Relaxed surfaces of ZrSe2 (R-3m)

Miller indices refer to the conventional cell with roughly a = 3.8 Å, c = 18.8 Å. A slab's termination, or an adsorbate's site, needn't be the most stable one. Unless it was free, the lattice is the bulk crystal's, which may come from another functional.

A (0001) slab (4 Se and 2 Zr atoms), relaxed in r2SCAN+D4:
6
Lattice="3.7991 0 0 -1.8995 3.2901 0 0 0 24.5577" pbc="T T F"
Se 0 0 7.498
Zr 0 2.193 9.059
Se 1.9 1.097 10.622
Se 0 2.193 13.936
Zr 1.9 1.097 15.498
Se 0 0 17.059
